Relaxed structures: Imm2 Cu2GeTe3(101) on Fm-3m HfO2(111)

1 cell of Cu2GeTe3(101) on 4 of HfO2(111), with [1-1-1] along [10-1]; the film is strained by −2.0% and −2.1% in the plane and +1.6% along its normal. The learned potential PET-MAD placed the film on the substrate, for up to three pairs of terminations. DFT then relaxed up to 6 Å on each side of the interface, with the rest of the substrate held and the rest of the film rigid, and the same atoms of each slab alone.

The interface (8 Cu, 4 Ge, 28 Hf, 56 O and 12 Te atoms), relaxed in r2SCAN+rVV10:
108
Lattice="7.1247 0 0 -3.5624 6.1702 0 0 0 46.08" pbc="T T F"
O 0.002 2.056 6.689
O 3.564 2.056 6.689
O -1.779 5.141 6.689
O 1.783 5.141 6.689
Hf 1.778 3.079 7.487
Hf 5.341 3.079 7.487
Hf -0.003 6.164 7.487
Hf 3.559 6.164 7.487
O 1.782 1.027 8.22
O 5.344 1.027 8.22
O 0.001 4.112 8.22
O 3.563 4.112 8.22
O 1.781 3.083 9.621
O 5.344 3.083 9.621
O 0 6.168 9.621
O 3.562 6.168 9.621
Hf 1.775 1.026 10.363
Hf 5.337 1.026 10.363
Hf -0.006 4.111 10.363
Hf 3.556 4.111 10.363
O 0 2.055 11.091
O 3.562 2.055 11.091
O -1.782 5.14 11.091
O 1.781 5.14 11.091
O 1.781 1.028 12.558
O 5.343 1.028 12.558
O 0 4.114 12.558
O 3.562 4.114 12.558
Hf 0 2.057 13.286
Hf 3.562 2.057 13.286
Hf -1.781 5.142 13.286
Hf 1.781 5.142 13.286
O 0 0 14.013
O 3.562 0 14.013
O -1.781 3.085 14.013
O 1.781 3.085 14.013
O 0 2.057 15.467
O 3.562 2.057 15.467
O -1.781 5.142 15.467
O 1.781 5.142 15.467
Hf 0 0 16.194
Hf 3.562 0 16.194
Hf -1.781 3.085 16.194
Hf 1.781 3.085 16.194
O 1.781 1.028 16.921
O 5.343 1.028 16.921
O 0 4.114 16.921
O 3.562 4.114 16.921
O 0 0 18.376
O 3.562 0 18.376
O -1.781 3.085 18.376
O 1.781 3.085 18.376
Hf 1.781 1.028 19.103
Hf 5.343 1.028 19.103
Hf 0 4.114 19.103
Hf 3.562 4.114 19.103
O 0 2.057 19.83
O 3.562 2.057 19.83
O -1.781 5.142 19.83
O 1.781 5.142 19.83
O 3.509 4.072 21.234
O 1.759 1.136 21.316
O 0.071 4.038 21.29
O 5.368 1.062 21.366
Hf -0.003 2.067 21.981
Hf -1.801 5.144 22.004
Hf 3.574 2.065 22.063
Hf 1.784 5.156 22.065
O -0.076 6.097 22.661
O 3.612 6.065 22.74
O -1.828 3.215 22.763
O 1.902 3.18 22.945
O -0.087 1.993 24.018
O 3.793 1.867 24.211
O -1.814 5.185 24.335
O 1.754 5.439 24.29
Hf -0.017 0.129 24.923
Hf -1.738 3.055 24.909
Hf 1.8 3.125 24.995
Hf -0.139 6.117 24.982
O 0.057 4.016 25.548
O 1.747 1.201 25.627
O 3.522 4.013 25.733
O 5.803 1.347 26.052
Cu 3.226 3.883 27.782
Ge -0.267 5.894 27.816
Cu -0.419 1.72 27.86
Te 0.883 3.734 28.75
Te -2.717 5.896 28.786
Te 4.396 1.867 28.918
Cu 0.842 3.82 31.276
Cu -2.774 5.896 31.313
Ge 4.297 1.711 31.532
Te -1.515 3.905 32.238
Te 1.848 1.77 32.345
Te 2.039 5.784 32.325
Cu 1.981 1.768 34.841
Cu 2.009 5.879 34.86
Ge -1.624 3.73 34.953
Te -0.362 5.913 35.748
Te -0.34 1.677 35.833
Te 3.077 3.806 35.825
Cu -0.408 1.744 38.379
Cu 3.171 3.784 38.372
Ge -0.425 5.816 38.496
Te 4.36 1.754 39.336
Te 0.824 3.738 39.357
Te -2.85 5.852 39.354

The strained slab of Imm2 Cu2GeTe3(101) alone (8 Cu, 4 Ge and 12 Te atoms), relaxed in r2SCAN+rVV10:
24
Lattice="7.1247 0 0 -3.5624 6.1702 0 0 0 25.6" pbc="T T F"
Ge -0.314 5.995 6.799
Cu -0.297 1.881 7.923
Cu 3.234 3.952 7.924
Te 4.399 1.821 8.23
Te 0.814 4.028 8.2
Te -2.589 5.99 8.19
Cu 0.857 3.921 10.737
Cu -2.71 5.972 10.727
Ge 4.348 1.737 10.902
Te -1.497 3.958 11.658
Te 1.907 1.858 11.753
Te 2.11 5.859 11.766
Cu 2.017 1.845 14.266
Cu 2.044 5.955 14.285
Ge -1.588 3.806 14.378
Te 3.112 3.882 15.249
Te -0.327 5.989 15.173
Te -0.305 1.754 15.258
Cu -0.373 1.821 17.804
Cu 3.207 3.861 17.797
Ge -0.389 5.893 17.921
Te 4.396 1.831 18.761
Te 0.86 3.814 18.782
Te -2.815 5.929 18.779
